Relaxed crystal structures

CeNi2Cu2Al (Cmmm), relaxed in r2SCAN:
{"group": "Cmmm", "cell": {"a": 5.116, "b": 8.591, "c": 4.061}, "sites": [["Ce", "2a", 0, 0, 0], ["Ni", "4i", 0, 0.3356, 0], ["Cu", "4f", 0.25, 0.25, 0.5], ["Al", "2c", 0.5, 0, 0.5]]}

LaNi4Cu (P-6m2), relaxed in r2SCAN:
{"group": "P-6m2", "cell": {"a": 5.003, "c": 3.935}, "sites": [["La", "1a", 0, 0, 0], ["Ni", "1c", "1/3", "2/3", 0], ["Ni", "3k", 0.4993, 0.5007, 0.5], ["Cu", "1e", "2/3", "1/3", 0]]}

Cu3O2(BO3) (P21/c), relaxed in r2SCAN:
{"group": "P2_1/c", "cell": {"a": 3.261, "b": 9.351, "c": 11.868, "beta": 93.62}, "sites": [["Cu", "2a", 0, 0, 0], ["Cu", "2d", 0.5, 0, 0.5], ["Cu", "4e", 0.0924, 0.0218, 0.2755], ["Cu", "4e", 0.3936, 0.7325, 0.6231], ["B", "4e", 0.3557, 0.7373, 0.3702], ["O", "4e", 0.013, 0.5831, 0.6434], ["O", "4e", 0.2065, 0.128, 0.4116], ["O", "4e", 0.307, 0.6725, 0.2671], ["O", "4e", 0.3368, 0.6587, 0.4672], ["O", "4e", 0.4408, 0.618, 0.872]]}

Cu3O(BO3)F (P21/c), relaxed in r2SCAN:
{"group": "P2_1/c", "cell": {"a": 3.344, "b": 9.37, "c": 11.704, "beta": 90.69}, "sites": [["Cu", "2a", 0, 0, 0], ["Cu", "2d", 0.5, 0, 0.5], ["Cu", "4e", 0.0433, 0.0161, 0.2745], ["Cu", "4e", 0.4234, 0.7128, 0.6239], ["B", "4e", 0.3687, 0.7376, 0.3661], ["O", "4e", -0.0369, 0.5942, 0.6448], ["F", "4e", 0.1416, 0.1285, 0.4217], ["O", "4e", 0.3366, 0.6721, 0.2605], ["O", "4e", 0.3853, 0.6564, 0.4628], ["O", "4e", 0.3941, 0.6146, 0.8682]]}

CaCu6O6F2 (R-3m), relaxed in r2SCAN:
{"group": "R-3m", "cell": {"a": 6.702, "c": 15.48}, "sites": [["Ca", "3a", 0, 0, 0], ["Cu", "9d", 0.5, 0, 0.5], ["Cu", "9e", 0.5, 0, 0], ["F", "6c", 0, 0, 0.1451], ["O", "18h", 0.1946, -0.1946, -0.0465]]}
